Relaxed structures from a DFT study of a recoiling As atom in GaAs (F-43m); bonded to 4 Ga, 144-atom cell at 0 K, 68° from pointing at a bonded neighbour, on a line that passes 2.1 Å from the Ga atom 4.2 Å ahead

They can include metastable forms, forms that only their symmetry keeps from distorting, and reference structures, such as a clean host or a free molecule. Many lattices were held, and may come from another functional. Learned potentials proposed many of the starting structures, and made any amorphous part.

A supercell after a recoil (72 As and 72 Ga atoms), relaxed in r2SCAN:
144
Lattice="11.3395 -8.5046 -8.5046 11.3395 -8.5046 8.5046 -11.3395 -8.5046 8.5046" pbc="T T T"
As 9.922 -9.891 -7.043
Ga 11.366 -11.299 -5.635
Ga 8.546 -8.457 -5.611
As 15.665 -12.693 -4.252
As 12.79 -9.857 -4.264
As 9.957 -12.735 -4.235
As 7.124 -9.901 -4.225
Ga 14.552 -10.938 -2.917
Ga 5.718 -14.133 -2.783
Ga 11.492 -14 -2.778
Ga 17.056 -14.049 -2.758
Ga 8.565 -11.3 -2.801
Ga 5.72 -8.469 -2.811
As 4.306 -15.583 -1.377
As 10.031 -15.46 -1.38
As 7.134 -12.704 -1.373
As 12.994 -12.499 -1.446
As 4.308 -9.882 -1.378
As 9.982 -9.888 -1.374
As 7.142 -7.057 -1.394
As 4.308 -4.198 -1.366
As 15.671 -15.501 -1.317
Ga 5.75 -16.977 0.037
Ga 2.91 -14.154 0.031
Ga 8.562 -14.109 0.042
Ga 14.182 -14.07 0.04
Ga 11.434 -11.296 0.034
Ga 8.554 -8.481 0.045
Ga 5.722 -5.645 0.022
Ga 0.182 -5.535 0.013
Ga 2.909 -2.73 0.034
Ga 17.071 -16.95 0.062
Ga 11.361 -16.933 0.053
Ga 0.155 -11.364 0.068
Ga 5.718 -11.297 0.053
Ga 2.912 -8.475 0.06
As 15.647 -18.39 1.445
As 1.386 -15.515 1.383
As 7.151 -15.544 1.447
As -1.399 -12.681 1.434
As 4.316 -18.354 1.454
As 9.951 -18.382 1.459
As 12.783 -15.526 1.46
As 18.471 -15.519 1.482
As 4.314 -12.739 1.465
As 9.981 -12.706 1.46
As 15.561 -12.692 1.509
As 1.53 -9.911 1.496
As 7.127 -9.885 1.486
As 12.784 -9.911 1.53
As 4.31 -7.04 1.463
As 1.528 -4.136 1.462
As -0.944 -6.922 1.673
Ga 2.789 -16.922 2.778
Ga 14.255 -16.938 2.835
Ga -2.806 -5.698 2.82
Ga 11.349 -19.797 2.886
Ga 17.051 -19.838 2.857
Ga 8.511 -16.987 2.88
Ga 5.713 -14.175 2.877
Ga 11.338 -14.153 2.905
Ga 0.008 -14.122 2.863
Ga 17.062 -14.083 2.874
Ga 2.922 -11.342 2.914
Ga 8.541 -11.325 2.903
Ga -2.771 -11.239 2.858
Ga 5.715 -8.447 2.899
Ga 2.9 -5.61 2.874
Ga 14.126 -11.359 2.969
Ga 0.266 -8.501 3.051
As 12.859 -18.389 4.231
As 4.218 -15.583 4.221
As 9.912 -21.183 4.334
As 15.634 -21.24 4.291
As 7.055 -18.379 4.28
As -1.355 -15.559 4.311
As 9.924 -15.602 4.325
As 15.656 -15.528 4.282
As 7.107 -12.77 4.329
As -4.188 -12.667 4.29
As 1.448 -12.745 4.295
As -1.343 -9.853 4.31
As 4.308 -9.876 4.316
As 9.934 -9.894 4.329
As -4.2 -7.062 4.324
As 7.111 -7.008 4.318
As 12.729 -12.769 4.372
As 1.589 -7.002 4.41
Ga 5.087 -17.504 5.555
Ga 11.485 -16.965 5.639
Ga 11.321 -22.618 5.742
Ga 8.394 -19.806 5.734
Ga 14.241 -19.8 5.698
Ga 0.095 -16.972 5.734
Ga 2.842 -14.207 5.71
Ga -2.772 -14.125 5.705
Ga 14.246 -14.136 5.721
Ga -5.611 -11.277 5.738
Ga 0.056 -11.317 5.718
Ga 5.701 -11.307 5.728
Ga -2.735 -8.417 5.74
Ga 8.511 -8.447 5.717
Ga 8.376 -14.327 5.767
Ga 11.283 -11.365 5.759
Ga 2.958 -8.451 5.802
As 6.505 -15.742 6.909
As 10.163 -18.532 6.994
As 9.844 -23.975 7.147
As 12.851 -21.255 7.109
As 12.847 -15.563 7.13
As -1.294 -12.788 7.139
As 4.163 -12.648 7.091
As -4.144 -9.881 7.133
As 7.12 -9.886 7.139
As 1.428 -9.843 7.137
As 6.864 -20.975 7.246
As 1.647 -15.758 7.207
As 9.856 -12.838 7.163
As 12.689 -9.898 7.172
Ga 11.268 -25.438 8.535
Ga 8.394 -22.497 8.536
Ga 5.058 -19.367 8.55
Ga 5.484 -14.106 8.502
Ga -2.732 -11.341 8.528
Ga 9.493 -16.956 8.592
Ga 0.149 -14.255 8.551
Ga 2.811 -11.257 8.563
Ga 8.506 -11.329 8.561
Ga 3.173 -17.325 8.657
As 7.336 -16.313 9.108
As 7.077 -12.784 9.911
As -4.174 -12.746 9.916
As -1.366 -15.571 9.976
As 4.22 -15.567 10.047
As 1.432 -12.722 9.983
As 6.804 -18.484 10.075
Ga -5.58 -11.335 11.318
Ga 0.024 -16.978 11.418
Ga -2.784 -14.134 11.388
Ga 2.804 -14.138 11.429
Ga 5.57 -16.969 11.569
As 4.173 -18.425 12.92
As 1.398 -15.546 12.855
Ga 2.781 -16.979 14.291
